Relaxed point defects in CuAuAl2O4 (P-6m2)

Each is one defect in a periodic cell, named by the atoms that it adds and removes. Nearby atoms may have rearranged, and its site needn't be the most stable one. Unless it was free, the lattice is the bulk crystal's, which may come from another functional.

One Cu vacancy (Al24Au12Cu11O48, charge -1), loosely relaxed in r2SCAN:
95
Lattice="8.6252 4.9798 0 0 9.9596 0 0 0 11.7654" pbc="T T T"
Cu 4.305 4.147 -0.001
Cu 1.459 4.2 -0.001
Cu 2.874 6.634 -0.001
Cu 1.469 9.085 -0.001
Cu 4.322 9.126 -0.001
Cu 7.167 9.181 -0.001
Cu 2.929 11.616 -0.001
Cu 5.752 11.626 -0.001
Cu 7.155 14.066 -0.001
O 0.001 1.66 1.898
O 4.307 4.148 1.865
O 7.178 4.147 1.859
O 1.435 4.161 1.858
O -0.001 6.646 1.865
O 2.875 6.641 1.866
O 5.741 6.634 1.858
O 1.446 9.126 1.859
O 4.316 9.128 1.866
O 7.189 9.141 1.858
O 2.883 11.614 1.858
O 5.75 11.621 1.866
Al 0.001 0.04 2.783
Al 1.404 2.47 2.782
Al 4.304 2.487 2.821
Al 0 4.984 2.82
Al 2.868 4.976 2.82
Al 5.748 4.979 2.82
Al 1.436 7.479 2.821
Al 4.321 7.466 2.821
Al 7.222 7.45 2.78
Al 2.877 9.959 2.82
Al 5.757 9.955 2.82
Al 7.188 12.459 2.821
O 0 3.347 3.777
O 2.863 3.314 3.756
O 5.742 3.317 3.764
O 1.437 5.819 3.764
O 4.306 5.805 3.765
O 7.165 5.797 3.777
O 0 8.314 3.757
O 2.883 8.297 3.765
O 5.764 8.293 3.757
O 1.462 10.777 3.779
O 4.32 10.785 3.765
O 7.189 10.798 3.766
Au 1.433 0.831 5.882
Au 0.009 3.32 5.882
Au 2.862 3.316 5.882
Au 1.443 5.816 5.882
Au 4.302 5.811 5.882
Au 7.197 5.802 5.882
Au 2.882 8.291 5.882
Au 5.751 8.293 5.882
Au 4.319 10.792 5.882
Au 7.185 10.8 5.882
Au 5.745 13.268 5.882
Au 8.62 13.296 5.882
O 0 3.347 7.985
O 2.863 3.313 8.007
O 5.742 3.316 7.999
O 1.438 5.819 7.999
O 4.306 5.804 7.999
O 7.164 5.796 7.986
O 0 8.314 8.008
O 2.883 8.295 7.999
O 5.764 8.292 8.007
O 1.463 10.775 7.986
O 4.32 10.784 7.999
O 7.189 10.798 7.999
Al 4.305 2.486 8.943
Al 0.001 4.983 8.943
Al 2.868 4.975 8.943
Al 5.748 4.978 8.944
Al 1.437 7.478 8.943
Al 4.321 7.465 8.943
Al 2.879 9.957 8.944
Al 5.758 9.955 8.944
Al 7.188 12.459 8.943
Al 0 0.04 8.981
Al 1.403 2.47 8.981
Al 7.224 7.449 8.983
O 0.002 1.659 9.867
O 4.308 4.147 9.899
O 7.179 4.147 9.906
O 1.436 4.16 9.906
O 0 6.645 9.899
O 2.876 6.639 9.898
O 5.743 6.633 9.905
O 1.447 9.126 9.905
O 4.318 9.126 9.899
O 7.19 9.139 9.905
O 2.883 11.613 9.905
O 5.75 11.62 9.898
Cu 0.001 6.649 11.764
Cu 5.697 6.631 11.764

One Al vacancy (Al23Au12Cu12O48, charge -3), loosely relaxed in r2SCAN:
95
Lattice="8.6252 4.9798 0 0 9.9596 0 0 0 11.7654" pbc="T T T"
Cu 0.001 1.694 -0.001
Cu 2.866 1.66 0
Cu 1.435 4.153 0.018
Cu 4.317 4.152 0.018
Cu 2.875 6.649 0.018
Cu 5.758 6.638 -0.001
Cu 1.467 9.115 -0.001
Cu 4.308 9.129 0.018
Cu 7.191 9.127 0.018
Cu 5.748 11.624 0.018
Cu 8.623 11.631 0
O 2.883 1.669 1.845
O 0 1.879 1.787
O 6.999 4.043 1.786
O 5.739 6.648 1.845
O 1.623 9.024 1.788
O 8.623 11.611 1.846
O 4.285 4.15 1.868
O 1.446 4.18 1.868
O 2.891 6.622 1.869
O 4.338 9.127 1.869
O 7.176 9.156 1.868
O 5.731 11.6 1.868
Al 1.398 2.433 2.817
Al 4.308 2.49 2.816
Al 2.874 4.983 2.817
Al 5.822 4.978 2.816
Al 7.227 7.411 2.816
Al 1.404 7.537 2.818
Al 4.316 7.47 2.817
Al 2.802 9.959 2.817
Al 5.749 9.962 2.817
Al 8.624 9.967 2.817
Al 7.22 12.516 2.817
O 1.607 0.931 3.839
O 0.001 3.342 3.784
O 2.883 3.341 3.758
O 5.733 3.311 3.783
O 1.449 5.798 3.76
O 4.295 5.81 3.761
O 7.02 5.909 3.837
O 2.893 8.292 3.787
O 5.743 8.318 3.761
O 4.331 10.789 3.759
O 7.175 10.775 3.759
O 8.624 13.087 3.838
Au 7.185 5.812 5.848
Au 0.001 8.294 5.85
Au 1.443 0.833 5.85
Au 0.001 3.327 5.873
Au 2.884 3.327 5.861
Au 5.748 3.319 5.873
Au 1.43 5.811 5.86
Au 4.308 5.818 5.861
Au 2.875 8.302 5.873
Au 5.744 8.3 5.861
Au 4.313 10.796 5.86
Au 7.189 10.781 5.861
O 1.436 0.831 7.988
O 0.001 3.325 8.008
O 2.875 3.323 8.011
O 5.747 3.319 8.008
O 1.439 5.811 8.009
O 4.312 5.81 8.007
O 7.19 5.809 7.986
O 0 8.303 7.988
O 2.879 8.299 8.006
O 5.751 8.302 8.008
O 4.314 10.79 8.01
O 7.186 10.789 8.01
Al 0.001 0.001 8.929
Al 1.436 2.488 8.941
Al 4.312 2.491 8.949
Al 0 4.982 8.949
Al 5.754 4.981 8.94
Al 1.436 7.474 8.94
Al 4.314 7.47 8.948
Al 7.191 7.467 8.94
Al 2.872 9.961 8.94
Al 7.189 12.454 8.94
Al 2.875 4.981 8.951
Al 5.75 9.961 8.951
O 0.001 1.653 9.888
O 2.871 1.659 9.894
O 1.436 4.15 9.906
O 4.315 4.152 9.905
O 7.195 4.155 9.887
O 0 6.646 9.894
O 2.875 6.643 9.905
O 5.755 6.638 9.893
O 1.432 9.134 9.887
O 4.311 9.13 9.905
O 7.189 9.128 9.905
O 5.751 11.622 9.905
Cu 7.159 4.134 11.764

One Al vacancy (Al23Au12Cu12O48, charge -2, atomic moments summing to 1 μB), loosely relaxed in r2SCAN:
95
Lattice="8.6252 4.9798 0 0 9.9596 0 0 0 11.7654" pbc="T T T"
Cu 0 1.698 0
Cu 2.865 1.659 0.002
Cu 4.314 4.149 0.02
Cu 7.155 4.134 0
Cu 1.437 4.154 0.02
Cu 2.878 6.649 0.019
Cu 5.754 6.641 0.001
Cu 4.307 9.13 0.019
Cu 7.191 9.13 0.019
Cu 5.744 11.622 0.019
Cu 8.623 11.628 0.001
O -0.001 1.875 1.788
O 6.996 4.041 1.789
O 5.74 6.648 1.849
O 1.62 9.026 1.789
O 2.878 1.666 1.855
O 4.284 4.146 1.875
O 1.449 4.178 1.874
O 2.893 6.622 1.873
O 4.339 9.13 1.874
O 7.179 9.158 1.872
O 5.729 11.599 1.875
O 8.623 11.614 1.851
Al 1.395 2.433 2.817
Al 4.308 2.489 2.818
Al 0.001 4.987 2.819
Al 2.875 4.984 2.821
Al 5.822 4.982 2.818
Al 7.226 7.411 2.819
Al 1.408 7.536 2.814
Al 4.318 7.47 2.82
Al 2.803 9.953 2.814
Al 5.751 9.96 2.82
Al 7.221 12.514 2.816
O 0.002 3.34 3.791
O 2.884 3.338 3.774
O 5.737 3.312 3.796
O 1.449 5.799 3.767
O 4.296 5.808 3.77
O 7.025 5.905 3.844
O 0.002 8.113 3.847
O 2.892 8.294 3.793
O 5.745 8.318 3.769
O 4.331 10.79 3.774
O 7.178 10.778 3.77
O 1.603 0.926 3.85
Au 1.434 0.844 5.845
Au 7.176 5.813 5.849
Au 8.621 13.285 5.845
Au 2.869 3.317 5.862
Au 5.746 3.32 5.872
Au 1.448 5.805 5.862
Au 4.308 5.808 5.863
Au 2.888 8.3 5.875
Au 5.747 8.301 5.863
Au 8.624 8.299 5.875
Au 4.322 10.796 5.861
Au 7.193 10.798 5.862
O 1.434 0.83 7.971
O 0.001 3.325 8
O 2.874 3.321 7.995
O 5.746 3.318 7.992
O 1.439 5.812 8.001
O 4.312 5.809 7.999
O 7.19 5.808 7.98
O 0 8.305 7.972
O 2.878 8.3 7.998
O 5.751 8.303 8.001
O 4.312 10.791 7.994
O 7.187 10.792 7.999
Al 1.434 2.49 8.939
Al 4.311 2.491 8.946
Al 0.002 4.982 8.947
Al 2.875 4.983 8.948
Al 5.753 4.982 8.938
Al 8.624 4.981 8.927
Al 1.438 7.474 8.939
Al 4.314 7.471 8.946
Al 7.19 7.469 8.938
Al 2.871 9.959 8.939
Al 5.751 9.96 8.949
Al 7.189 12.453 8.938
O 0.002 1.652 9.886
O 2.869 1.658 9.889
O 1.44 4.149 9.903
O 4.316 4.149 9.901
O 7.194 4.153 9.885
O 2.876 6.643 9.902
O 5.756 6.638 9.892
O 1.429 9.137 9.882
O 4.311 9.133 9.901
O 7.191 9.13 9.903
O 5.75 11.623 9.9
O 8.624 11.628 9.891
Cu 1.468 9.113 11.763

One Au vacancy (Al24Au11Cu12O48, charge -1), relaxed in r2SCAN:
95
Lattice="8.6252 4.9798 0 0 9.9596 0 0 0 11.7654" pbc="T T T"
O 2.901 1.676 1.846
O 8.597 6.655 1.845
O 1.436 9.099 1.846
O 1.438 4.137 1.866
O 4.316 4.152 1.862
O 2.876 6.633 1.861
O 5.743 6.641 1.861
O 4.301 9.136 1.864
O 7.183 9.134 1.861
O 5.756 11.622 1.861
O 8.624 11.614 1.862
O 7.199 14.114 1.866
Al 0.036 0.021 2.848
Al 1.437 2.448 2.848
Al 0.002 4.97 2.82
Al 2.873 4.97 2.821
Al 5.758 4.982 2.82
Al 1.438 7.469 2.818
Al 4.306 7.475 2.82
Al 7.187 7.47 2.817
Al 2.839 9.98 2.848
Al 5.742 9.962 2.82
Al 4.313 12.448 2.817
Al 7.195 12.455 2.821
O 1.437 0.83 3.717
O 2.878 3.313 3.776
O 1.438 5.806 3.76
O 4.312 5.808 3.763
O 7.19 5.813 3.77
O 0.007 8.3 3.776
O 2.87 8.298 3.769
O 5.748 8.301 3.758
O 8.623 8.295 3.77
O 4.311 10.794 3.77
O 7.189 10.79 3.763
O 5.753 13.28 3.761
Au 0.023 3.276 5.879
Au 2.849 3.266 5.879
Au 5.755 3.322 5.879
Au 1.439 5.806 5.879
Au 4.31 5.799 5.879
Au 7.241 5.813 5.878
Au 2.85 8.338 5.878
Au 5.749 8.302 5.879
Au 0.037 8.35 5.879
Au 4.263 10.794 5.878
Au 7.192 10.8 5.879
O 2.878 3.313 7.981
O 1.439 5.806 7.998
O 4.313 5.807 7.994
O 7.191 5.813 7.987
O 0.007 8.3 7.982
O 2.871 8.298 7.987
O 5.749 8.3 7.999
O 8.624 8.295 7.988
O 1.439 10.789 8.039
O 4.311 10.793 7.986
O 7.189 10.79 7.994
O 5.754 13.28 7.996
Al 0.037 0.02 8.909
Al 1.438 2.447 8.909
Al 0.003 4.97 8.936
Al 2.875 4.97 8.935
Al 5.76 4.981 8.936
Al 1.44 7.469 8.939
Al 4.307 7.475 8.936
Al 7.188 7.469 8.939
Al 2.84 9.979 8.91
Al 5.743 9.962 8.935
Al 4.314 12.448 8.938
Al 7.196 12.455 8.935
O 2.902 1.675 9.91
O 1.44 4.137 9.89
O 4.318 4.151 9.892
O 0.001 6.634 9.892
O 2.878 6.632 9.894
O 5.745 6.64 9.894
O 8.599 6.654 9.911
O 1.437 9.098 9.91
O 4.303 9.135 9.891
O 7.184 9.134 9.894
O 5.757 11.621 9.893
O 7.2 14.113 9.89
Cu 2.905 1.678 11.76
Cu 1.44 4.125 11.76
Cu 4.317 4.149 11.759
Cu 0 6.636 11.759
Cu 2.877 6.632 11.759
Cu 5.745 6.639 11.759
Cu 8.594 6.656 11.76
Cu 1.436 9.094 11.76
Cu 4.293 9.14 11.759
Cu 7.184 9.134 11.759
Cu 5.757 11.621 11.759
Cu 7.21 14.117 11.76

One interstitial O atom (Al24Au12Cu12O49, charge -2), loosely relaxed in r2SCAN:
97
Lattice="8.6252 4.9798 0 0 9.9596 0 0 0 11.7654" pbc="T T T"
Cu 2.862 1.662 0.013
Cu 1.405 4.126 0.023
Cu 4.35 4.131 0.023
Cu 5.751 6.639 0.013
Cu 2.869 6.679 0.023
Cu 4.275 9.117 0.023
Cu 7.222 9.109 0.023
Cu 8.617 11.632 0.013
Cu 5.755 11.662 0.024
O 0.002 0.001 0.335
O 2.882 1.667 1.878
O -0.001 1.86 1.908
O 4.289 4.144 1.902
O 7.017 4.052 1.908
O 1.442 4.175 1.902
O 2.892 6.623 1.902
O 5.739 6.646 1.878
O 1.608 9.031 1.91
O 4.336 9.125 1.902
O 7.181 9.155 1.901
O 5.731 11.604 1.902
O 8.623 11.61 1.878
Al -0.001 0.002 2.193
Al 4.302 2.486 2.836
Al 2.874 4.981 2.834
Al 4.321 7.465 2.836
Al 5.749 9.961 2.834
Al 8.624 9.972 2.836
Al 1.434 2.503 2.871
Al 5.741 4.972 2.87
Al 1.448 7.468 2.871
Al 7.19 7.483 2.87
Al 2.883 9.952 2.871
Al 7.175 12.448 2.872
O 1.47 0.85 3.739
O 7.157 5.829 3.737
O -0.001 8.262 3.74
O 2.872 3.327 3.794
O 5.709 3.297 3.832
O 0 3.369 3.832
O 1.443 5.811 3.792
O 4.31 5.805 3.794
O 2.917 8.276 3.832
O 5.754 8.306 3.794
O 4.315 10.785 3.792
O 7.18 10.79 3.793
Au 1.418 0.822 5.834
Au 7.204 5.801 5.832
Au 0 8.319 5.834
Au 0.006 3.349 5.907
Au 2.868 3.322 5.901
Au 5.723 3.304 5.907
Au 1.435 5.812 5.899
Au 4.317 5.808 5.9
Au 2.902 8.288 5.906
Au 5.749 8.295 5.9
Au 4.309 10.79 5.9
Au 7.19 10.798 5.901
O 1.443 0.835 7.976
O 2.87 3.322 8.014
O 5.723 3.305 7.99
O 0 3.353 7.991
O 1.441 5.816 8.015
O 4.315 5.805 8.012
O 7.183 5.814 7.974
O 0 8.295 7.976
O 2.904 8.284 7.989
O 5.756 8.302 8.013
O 4.31 10.786 8.015
O 7.184 10.795 8.014
Al 1.43 2.493 8.937
Al 5.753 4.974 8.936
Al 1.443 7.477 8.938
Al 7.195 7.472 8.937
Al 2.873 9.953 8.938
Al 7.182 12.457 8.937
Al 0 0.002 8.972
Al 4.305 2.487 8.964
Al 0 4.991 8.965
Al 2.875 4.981 8.969
Al 4.32 7.466 8.964
Al 5.75 9.962 8.97
O 0 1.701 9.844
O 7.153 4.132 9.845
O 1.472 9.111 9.845
O 2.866 1.656 9.902
O 4.305 4.146 9.905
O 1.438 4.162 9.904
O 2.883 6.634 9.904
O 5.758 6.636 9.901
O 4.322 9.127 9.903
O 7.188 9.141 9.904
O 5.741 11.616 9.905
O 8.624 11.631 9.902
Cu 0.003 1.918 11.744
Cu 1.66 9 11.746
Cu 6.969 13.98 11.744

One interstitial O atom (Al24Au12Cu12O49, charge -1, atomic moments summing to 1 μB), loosely relaxed in r2SCAN:
97
Lattice="8.6252 4.9798 0 0 9.9596 0 0 0 11.7654" pbc="T T T"
Cu 4.319 4.139 0.022
Cu 1.435 4.151 0.024
Cu 0.005 6.629 0.014
Cu 2.865 6.687 0.02
Cu 5.718 6.657 0.008
Cu 4.268 9.114 0.02
Cu 7.197 9.142 0.022
Cu 2.895 11.622 0.013
Cu 5.749 11.636 0.024
O 8.525 5.062 0.348
O 2.883 1.67 1.872
O 0.018 1.873 1.894
O 4.291 4.144 1.889
O 1.446 4.18 1.891
O 2.889 6.629 1.894
O 5.742 6.646 1.867
O 1.568 9.05 1.891
O 4.328 9.125 1.893
O 7.181 9.156 1.889
O 5.73 11.601 1.893
O 8.622 11.608 1.874
O 7.026 13.992 1.893
Al 8.608 4.996 2.38
Al 4.302 2.484 2.838
Al 0 4.994 2.839
Al 2.876 4.988 2.835
Al 4.319 7.466 2.833
Al 5.743 9.958 2.836
Al 1.443 2.512 2.868
Al 5.74 4.969 2.852
Al 1.445 7.473 2.857
Al 7.19 7.489 2.854
Al 2.875 9.951 2.853
Al 7.174 12.438 2.869
O 1.437 0.837 3.717
O 7.201 5.805 3.688
O 8.621 13.272 3.726
O 2.873 3.329 3.79
O 5.712 3.299 3.823
O 0 3.367 3.824
O 1.442 5.817 3.788
O 4.319 5.805 3.786
O 2.908 8.282 3.817
O 5.756 8.299 3.786
O 4.307 10.783 3.787
O 7.179 10.789 3.791
Au 7.208 5.8 5.821
Au 0 8.314 5.835
Au 1.423 10.78 5.832
Au 2.871 3.31 5.903
Au 1.43 5.821 5.899
Au 4.33 5.813 5.898
Au 2.888 8.294 5.9
Au 5.761 8.287 5.898
Au 8.621 8.317 5.906
Au 4.309 10.787 5.898
Au 7.187 10.797 5.903
Au 5.74 13.263 5.905
O 0.005 3.344 7.998
O 2.876 3.322 8.019
O 1.444 5.807 8.016
O 4.319 5.801 8.013
O 7.191 5.808 7.984
O 0.002 8.29 7.978
O 2.901 8.284 7.99
O 5.761 8.298 8.014
O 1.446 10.792 7.979
O 4.316 10.785 8.016
O 7.186 10.786 8.018
O 5.732 13.264 7.996
Al 1.439 2.488 8.936
Al 5.759 4.972 8.937
Al 1.445 7.472 8.936
Al 7.198 7.465 8.937
Al 2.876 9.951 8.937
Al 7.189 12.449 8.935
Al 0.004 4.986 8.963
Al 2.881 4.98 8.968
Al 4.322 7.464 8.96
Al 0.004 9.957 8.962
Al 5.751 9.955 8.967
Al 4.31 12.443 8.962
O 0.01 1.698 9.868
O 4.316 4.144 9.917
O 1.441 4.153 9.918
O 0.003 6.644 9.909
O 2.885 6.634 9.906
O 5.761 6.633 9.906
O 1.465 9.111 9.855
O 4.321 9.123 9.907
O 7.194 9.13 9.917
O 2.872 11.614 9.909
O 5.748 11.614 9.915
O 7.163 14.082 9.866
Cu 1.584 9.03 11.749
Cu 0.036 1.919 11.764
Cu 7 13.956 11.761

One interstitial Al atom (Al25Au12Cu12O48, charge +3), loosely relaxed in r2SCAN:
97
Lattice="8.6252 4.9798 0 0 9.9596 0 0 0 11.7654" pbc="T T T"
Al 0.001 0.003 1.309
O 0 1.714 1.769
O 2.854 1.651 1.847
O 4.308 4.149 1.836
O 7.143 4.128 1.769
O 1.438 4.157 1.838
O 2.877 6.642 1.837
O 5.767 6.633 1.841
O 0 6.667 1.846
O 1.481 9.108 1.772
O 4.314 9.132 1.838
O 7.188 9.138 1.836
O 5.745 11.62 1.837
Al 1.457 2.517 2.8
Al 4.317 2.495 2.799
Al 0.001 4.978 2.799
Al 2.875 4.984 2.802
Al 5.718 4.99 2.797
Al 1.449 7.444 2.802
Al 4.308 7.476 2.799
Al 7.166 7.497 2.798
Al 2.906 9.967 2.803
Al 5.75 9.962 2.802
Al 7.176 12.423 2.799
O 0 3.287 3.734
O 5.782 3.342 3.734
O 4.307 5.82 3.747
O 2.845 8.32 3.736
O 5.741 8.304 3.747
O 1.47 0.851 3.781
O 2.886 3.324 3.752
O 1.434 5.803 3.753
O 7.152 5.834 3.768
O 0.001 8.265 3.778
O 4.32 10.801 3.754
O 7.192 10.783 3.75
Al 8.618 4.986 4.252
Au 2.896 3.337 5.86
Au 5.766 3.33 5.856
Au 1.44 5.784 5.867
Au 4.28 5.818 5.862
Au 2.862 8.307 5.859
Au 5.727 8.323 5.864
Au 8.624 8.282 5.856
Au 4.34 10.803 5.866
Au 7.184 10.767 5.859
Au 7.076 5.876 5.979
Au 0.004 8.177 5.977
Au 1.546 10.848 5.977
O -0.001 3.319 7.964
O 2.876 3.318 7.962
O 5.75 3.32 7.963
O 1.437 5.808 7.966
O 4.312 5.81 7.969
O 7.193 5.806 8.04
O 0.001 8.306 8.035
O 2.875 8.299 7.966
O 5.749 8.299 7.969
O 1.432 10.784 8.033
O 4.313 10.79 7.965
O 7.189 10.788 7.963
Al 1.445 2.503 8.925
Al 4.312 2.489 8.916
Al 0 4.979 8.916
Al 2.875 4.979 8.915
Al 5.733 4.979 8.927
Al 1.446 7.455 8.928
Al 4.312 7.469 8.918
Al 7.179 7.483 8.927
Al 2.891 9.958 8.928
Al 5.75 9.958 8.915
Al 7.179 12.434 8.925
Al 8.624 4.979 8.98
O 0.001 1.686 9.873
O 2.883 1.664 9.886
O 4.306 4.145 9.88
O 1.439 4.153 9.879
O -0.001 6.629 9.887
O 2.878 6.635 9.881
O 5.74 6.644 9.888
O 1.46 9.116 9.875
O 4.317 9.128 9.881
O 7.188 9.135 9.88
O 5.746 11.615 9.879
O 7.164 14.094 9.874
Cu 2.895 1.673 11.741
Cu -0.001 1.975 11.669
Cu 6.915 3.995 11.669
Cu 4.271 4.145 11.737
Cu 1.455 4.189 11.737
Cu 2.899 6.609 11.738
Cu 5.727 6.654 11.74
Cu 1.71 8.974 11.671
Cu 4.353 9.126 11.738
Cu 7.172 9.169 11.737
Cu 5.725 11.587 11.737
Cu 8.624 11.597 11.741

One interstitial Al atom (Al25Au12Cu12O48, charge +2, atomic moments summing to 0.8 μB), loosely relaxed in r2SCAN:
97
Lattice="8.6252 4.9798 0 0 9.9596 0 0 0 11.7654" pbc="T T T"
Al -0.001 0.002 1.36
O 7.119 4.115 1.739
O 8.622 6.718 1.739
O 1.502 9.093 1.74
O 2.882 1.667 1.83
O 1.441 4.155 1.839
O 4.304 4.154 1.838
O 2.872 6.635 1.838
O 5.739 6.647 1.828
O 4.316 9.137 1.839
O 7.181 9.136 1.838
O 5.747 11.616 1.839
O 8.623 11.612 1.83
Al 1.456 2.505 2.788
Al 4.32 2.497 2.798
Al 2.873 4.983 2.806
Al 5.726 4.994 2.788
Al 1.438 7.447 2.789
Al 4.302 7.477 2.798
Al 7.164 7.486 2.788
Al 2.895 9.972 2.789
Al 5.748 9.961 2.806
Al 8.624 9.952 2.797
Al 7.184 12.428 2.787
O 1.45 0.84 3.671
O 5.778 3.34 3.726
O 1.431 5.804 3.75
O 4.308 5.818 3.747
O 7.17 5.821 3.674
O 2.845 8.318 3.723
O 5.741 8.302 3.747
O 8.623 8.267 3.725
O 7.191 10.786 3.749
O 8.624 13.264 3.67
O 2.881 3.32 3.75
O 4.315 10.799 3.751
Al 8.622 4.982 4.246
Au 0 3.303 5.855
Au 2.889 3.32 5.858
Au 5.766 3.331 5.855
Au 1.431 5.794 5.863
Au 4.293 5.825 5.861
Au 2.866 8.304 5.858
Au 5.727 8.311 5.863
Au 4.324 10.806 5.863
Au 7.195 10.782 5.857
Au 7.14 5.839 6.006
Au 0.009 8.257 6.007
Au 1.477 10.805 6.007
O 0 3.32 7.971
O 2.875 3.318 7.963
O 5.752 3.322 7.969
O 1.439 5.809 7.967
O 4.315 5.81 7.969
O 2.878 8.299 7.977
O 5.752 8.3 7.97
O 4.314 10.79 7.966
O 7.191 10.792 7.964
O 7.19 5.809 8.104
O 0.002 8.302 8.106
O 1.438 10.788 8.106
Al 1.447 2.5 8.938
Al 4.318 2.493 8.914
Al 0.002 4.976 8.915
Al 2.877 4.98 8.91
Al 5.737 4.983 8.939
Al 1.444 7.457 8.941
Al 4.31 7.472 8.917
Al 7.179 7.481 8.939
Al 2.89 9.961 8.941
Al 5.752 9.96 8.91
Al 7.185 12.437 8.938
Al 0.001 0 9.01
O 0.001 1.701 9.894
O 2.908 1.678 9.896
O 4.305 4.15 9.88
O 7.153 4.13 9.894
O 1.445 4.155 9.879
O 0 6.604 9.897
O 2.878 6.631 9.882
O 5.721 6.657 9.898
O 1.474 9.109 9.896
O 4.322 9.133 9.881
O 7.185 9.137 9.88
O 5.75 11.613 9.879
Cu 2.921 1.69 11.739
Cu 0 1.978 11.672
Cu 6.912 3.993 11.672
Cu 4.264 4.149 11.738
Cu 1.462 4.194 11.738
Cu 2.899 6.599 11.739
Cu 5.702 6.668 11.739
Cu 1.711 8.973 11.673
Cu 4.361 9.131 11.739
Cu 7.165 9.173 11.738
Cu 5.724 11.579 11.738
Cu 8.623 11.566 11.739

O in place of one Cu atom (Al24Au12Cu11O49, charge -1), loosely relaxed in r2SCAN:
96
Lattice="8.6252 4.9798 0 0 9.9596 0 0 0 11.7654" pbc="T T T"
Cu 2.855 1.664 0.006
Cu 1.415 4.126 0.002
Cu 4.313 4.153 -0.001
Cu 4.318 9.125 0
Cu 1.418 9.15 0.003
Cu 8.619 11.618 0
O 4.31 4.148 1.866
O 1.434 4.154 1.868
O 7.186 4.155 1.867
O 0.002 6.646 1.866
O 2.878 6.64 1.863
O 5.757 6.634 1.867
O 1.446 9.133 1.87
O 4.32 9.127 1.866
O 7.198 9.133 1.867
O 2.879 11.614 1.87
O 5.753 11.621 1.863
O 0.001 1.661 1.973
Al 0.003 0.035 2.803
Al 1.41 2.473 2.803
Al 0.002 4.984 2.819
Al 2.869 4.977 2.812
Al 5.751 4.98 2.817
Al 1.442 7.479 2.812
Al 4.325 7.463 2.807
Al 7.219 7.454 2.803
Al 2.881 9.958 2.822
Al 5.763 9.957 2.808
Al 4.308 12.445 2.813
Al 7.189 12.461 2.81
O 2.87 3.316 3.76
O 5.744 3.316 3.763
O 0.003 3.358 3.801
O 1.441 5.821 3.765
O 4.307 5.805 3.763
O 7.159 5.791 3.802
O 0.003 8.309 3.759
O 2.888 8.294 3.765
O 5.762 8.296 3.758
O 1.474 10.771 3.802
O 4.326 10.784 3.765
O 7.19 10.801 3.765
Au 0 3.331 5.888
Au 2.872 3.319 5.87
Au 5.744 3.317 5.877
Au 1.434 5.81 5.878
Au 4.305 5.813 5.876
Au 7.181 5.802 5.885
Au 2.877 8.298 5.879
Au 5.74 8.299 5.864
Au 1.436 10.786 5.893
Au 4.313 10.79 5.879
Au 7.187 10.79 5.878
Au 8.617 13.283 5.867
O 1.418 0.837 8.006
O 2.871 3.324 7.994
O 5.74 3.32 7.997
O 1.428 5.807 7.999
O 4.301 5.81 7.995
O 7.182 5.81 7.986
O 2.861 8.302 8
O 5.729 8.307 7.983
O 8.617 8.292 7.995
O 4.298 10.792 8.002
O 7.176 10.788 7.997
O 8.616 13.269 7.99
Al 1.448 2.505 8.941
Al 4.304 2.492 8.948
Al 2.867 4.982 8.947
Al 5.741 4.982 8.946
Al 1.427 7.466 8.948
Al 4.3 7.469 8.948
Al 7.15 7.484 8.92
Al 5.738 9.962 8.948
Al 8.613 9.956 8.949
Al 7.176 12.447 8.946
Al 8.611 14.911 8.932
Al 2.861 9.961 8.955
O 8.595 6.641 9.842
O 2.86 1.664 9.899
O 1.427 4.145 9.895
O 4.305 4.152 9.895
O 7.182 4.152 9.887
O 2.865 6.638 9.894
O 5.745 6.643 9.879
O 1.42 9.131 9.895
O 4.301 9.129 9.895
O 7.176 9.124 9.884
O 5.74 11.62 9.894
O 8.614 11.617 9.895
O 8.507 6.653 11.366
Cu 7.211 4.2 11.762
Cu 2.868 6.628 11.764
Cu 5.85 6.635 11.758
Cu 7.222 9.068 11.761
Cu 5.752 11.631 11.763
